Relaxed surfaces of Ge5Te6 (Cc)

Miller indices refer to the conventional cell with roughly a = 11.8 Å, b = 9.0 Å, c = 15.3 Å, beta = 111.1°. A slab's termination, or an adsorbate's site, needn't be the most stable one. Unless it was free, the lattice is the bulk crystal's, which may come from another functional.

A (010) slab (30 Ge and 36 Te atoms), relaxed in r2SCAN with the first 40 atoms held:
66
Lattice="11.6718 0 0 5.3273 14.2947 0 0 0 30.5467" pbc="T T F"
Te 5.538 10.54 11.597
Te 5.693 3.165 12.087
Te 4.122 6.626 12.155
Ge 8.07 9.934 12.238
Ge 11.23 12.033 12.24
Te 11.969 5.104 12.581
Ge 7.809 1.776 12.698
Ge 10.507 7.448 12.8
Ge 15.081 12.731 12.799
Ge 2.007 0.3 13.28
Ge 6.581 5.583 13.281
Ge 4.637 8.923 13.382
Te 8.797 12.252 13.499
Ge 11.242 2.787 13.842
Ge 2.731 4.885 13.84
Te 12.621 13.773 13.925
Te 14.193 10.312 13.993
Te 8.71 3.392 14.483
Te 16.711 13.891 14.733
Te 3.657 1.321 15.297
Te 6.321 8.468 15.25
Te 14.047 6.743 15.813
Te 11.374 10.54 16.064
Te 11.529 3.165 16.554
Te 9.958 6.626 16.622
Ge 13.906 9.934 16.705
Ge 5.394 12.033 16.707
Te 6.134 5.104 17.047
Ge 1.974 1.776 17.165
Ge 4.671 7.448 17.267
Ge 9.245 12.731 17.265
Ge 7.843 0.3 17.747
Ge 12.417 5.583 17.748
Ge 10.473 8.923 17.849
Te 14.633 12.252 17.966
Ge 5.406 2.787 18.309
Ge 8.567 4.885 18.307
Te 6.786 13.773 18.391
Te 8.357 10.312 18.46
Te 2.875 3.392 18.95
Te 11.671 10.374 7.305
Te 9.928 6.368 7.83
Ge 9.844 12.31 8.207
Ge 13.875 9.905 8.797
Ge 7.886 0.143 8.905
Ge 10.523 8.631 8.961
Ge 8.516 4.836 9.427
Te 14.717 12.253 9.38
Te 8.525 10.262 9.497
Te 10.859 13.836 10.227
Te 9.474 1.471 10.771
Te 12.271 8.341 10.823
Te 8.267 6.671 11.314
Te 10.93 13.818 19.233
Te 9.608 1.194 19.723
Te 12.138 8.618 19.776
Te 8.195 6.688 20.32
Te 5.861 3.115 21.05
Ge 11.179 11.984 21.12
Te 12.053 5.106 21.167
Ge 7.859 1.484 21.586
Ge 10.55 7.29 21.642
Ge 11.212 2.757 21.75
Ge 7.181 5.163 22.34
Te 12.592 13.515 22.717
Te 9.008 3.227 23.242

A (100) slab (20 Ge and 24 Te atoms), relaxed in r2SCAN with the first 14 atoms held:
44
Lattice="8.9337 0 0 0 15.2551 0 0 0 24.8204" pbc="T T F"
Te 8.91 4.029 10.485
Te 0.023 11.656 10.485
Ge 1.993 2.496 11.675
Ge 6.94 10.124 11.675
Te 5.816 1.534 11.903
Te 5.257 5.696 11.942
Te 3.118 9.162 11.903
Te 3.677 13.324 11.942
Ge 7.042 3.867 12.222
Ge 1.892 11.494 12.222
Ge 1.433 7.045 12.598
Ge 7.5 14.672 12.598
Te 0.54 1.034 13.58
Te 8.394 8.662 13.58
Ge 3.834 1.222 7.574
Ge 5.1 8.849 7.574
Te 5.272 3.419 8.122
Te 3.662 11.047 8.122
Te 3.371 6.938 8.495
Te 5.562 14.566 8.495
Te 1.787 0.906 9.408
Ge 6.919 1.703 9.351
Ge 5.763 6.072 9.382
Te 7.147 8.534 9.408
Ge 2.015 9.33 9.351
Ge 3.17 13.7 9.382
Te 7.742 4.397 14.69
Ge 6.566 6.974 14.726
Te 1.192 12.024 14.69
Ge 2.368 14.601 14.726
Te 2.625 6.751 15.107
Te 6.308 14.379 15.107
Te 3.651 2.388 15.187
Ge 1.631 4.227 15.215
Te 5.283 10.016 15.187
Ge 7.303 11.854 15.215
Te 7.592 7.256 17.315
Te 1.341 14.884 17.315
Ge 1.358 6.879 17.583
Ge 7.576 14.506 17.583
Ge 2.851 2.005 17.708
Ge 6.083 9.632 17.708
Te 0.919 4.07 17.778
Te 8.014 11.698 17.778

A (110) slab (20 Ge and 24 Te atoms), relaxed in r2SCAN with the first 20 atoms held:
44
Lattice="7.3492 0 0 -3.1188 14.6568 0 0 0 28.8273" pbc="T T F"
Te 4.469 11.968 11.733
Ge 6.934 0.56 11.832
Te 2.019 8.27 11.862
Ge 5.717 5.19 12.49
Te 3.01 4.45 12.57
Ge -1.399 9.857 12.641
Ge 0.394 13.971 12.757
Te 0.73 11.446 13.505
Te 1.461 0.492 13.846
Te 5.313 0.699 13.963
Ge 3.44 7.387 14.049
Ge 2.892 2.761 14.778
Te 4.784 9.523 15.107
Te 1.04 7.75 15.187
Te 0.254 3.645 15.595
Ge 3.489 11.651 16.322
Ge 1.409 5.739 16.746
Te 3.882 5.194 17.095
Te -1.324 12.514 17.131
Ge 0.174 1.465 17.339
Ge -1.383 8.404 7.844
Te 3.438 9.306 8.15
Te -0.147 10.589 8.592
Te 2.021 5.362 8.706
Ge -1.722 12.65 9.325
Ge 3.274 7.309 9.763
Te 0.573 14.023 10.215
Ge 2.057 3.183 10.326
Te 5.741 7.025 10.482
Te -0.64 3.142 10.91
Ge 1.951 10.968 10.941
Ge 0.045 9.014 17.679
Te 4.795 1.562 17.864
Te 2.444 10.22 18.526
Ge 1.829 13.657 18.746
Te 0.403 6.63 18.977
Ge 3.732 8.041 19.316
Ge 3.815 3.641 19.376
Te 1.175 2.776 19.53
Ge -1.689 12.119 19.604
Te -1.534 9.565 20.248
Te 3.758 13.556 20.751
Te 0.144 13.542 20.9
Ge 1.362 0.839 21.449

A (111) slab (20 Ge and 24 Te atoms), relaxed in r2SCAN with the first 16 atoms held:
44
Lattice="7.3492 0 0 -1.1995 17.6377 0 0 0 26.6016" pbc="T T F"
Te 6.703 7.653 10.927
Te 5.801 2.891 11.058
Te 0.261 13.323 11.974
Te 4.113 13.467 12.163
Te 1.811 17.464 12.353
Ge 5.717 0.538 12.571
Ge 5.409 9.134 12.88
Te 2.019 3.617 13.201
Ge 1.998 6.449 13.411
Ge 1.692 15.043 13.722
Te 0.595 9.61 13.963
Ge 5.95 4.772 14.54
Te 4.469 7.07 14.533
Te -0.945 15.537 14.82
Ge 3.44 1.947 14.866
Ge 6.323 12.847 15.569
Te 4.803 8.046 7.247
Ge 3.853 10.448 7.92
Ge -0.867 13.332 7.967
Te 1.765 13.84 8.252
Ge 0.135 8.933 8.651
Ge 5.336 6.157 9.081
Te 1.838 2.263 9.231
Te 6.07 11.092 9.419
Ge 0.878 17.316 9.824
Te 2.923 6.051 10.214
Te 2.44 10.019 10.237
Te 5.556 16.93 10.212
Ge 5.812 14.31 10.289
Ge 2.27 12.635 10.483
Ge 3.31 3.585 10.909
Ge 3.798 10.07 15.944
Te 0.736 5.873 15.982
Te 3.598 12.76 15.996
Te 1.17 1.624 16.176
Ge 0.322 8.448 16.216
Te 4.802 3.454 16.528
Te 2.572 16.328 16.814
Ge -0.034 16.784 17.15
Te 5.721 9.266 17.776
Te 2.105 9.321 17.941
Te -0.069 13.304 18.094
Ge 2.629 14.055 18.223
Ge 0.141 10.856 19.197

A (111) slab (20 Ge and 24 Te atoms), relaxed in r2SCAN with the first 16 atoms held:
44
Lattice="7.3492 0 0 -1.1995 17.6377 0 0 0 26.6016" pbc="T T F"
Te 6.703 7.653 10.927
Te 5.801 2.891 11.058
Te 0.261 13.323 11.974
Te 4.113 13.467 12.163
Te 1.811 17.464 12.353
Ge 5.717 0.538 12.571
Ge 5.409 9.134 12.88
Te 2.019 3.617 13.201
Ge 1.998 6.449 13.411
Ge 1.692 15.043 13.722
Te 0.595 9.61 13.963
Ge 5.95 4.772 14.54
Te 4.469 7.07 14.533
Te -0.945 15.537 14.82
Ge 3.44 1.947 14.866
Ge 6.323 12.847 15.569
Te 4.797 8.029 7.25
Ge 3.851 10.428 7.933
Ge -0.867 13.325 7.973
Te 1.774 13.794 8.237
Ge 0.136 8.94 8.657
Ge 5.334 6.151 9.09
Te 1.892 2.238 9.203
Te 6.061 11.088 9.429
Ge 0.909 17.28 9.805
Te 2.92 6.04 10.214
Te 2.435 10.005 10.248
Te 5.567 16.938 10.22
Ge 5.812 14.319 10.291
Ge 2.27 12.626 10.487
Ge 3.306 3.57 10.908
Te 0.744 5.868 15.974
Ge 3.839 10.061 15.954
Te 3.605 12.747 15.992
Te 1.135 1.629 16.139
Ge 0.34 8.444 16.216
Te 4.691 3.579 16.536
Te 2.617 16.327 16.726
Ge 0.018 16.796 17.113
Te 5.752 9.272 17.795
Te 2.135 9.309 17.934
Te -0.047 13.311 18.083
Ge 2.649 14.087 18.191
Ge 0.186 10.867 19.192
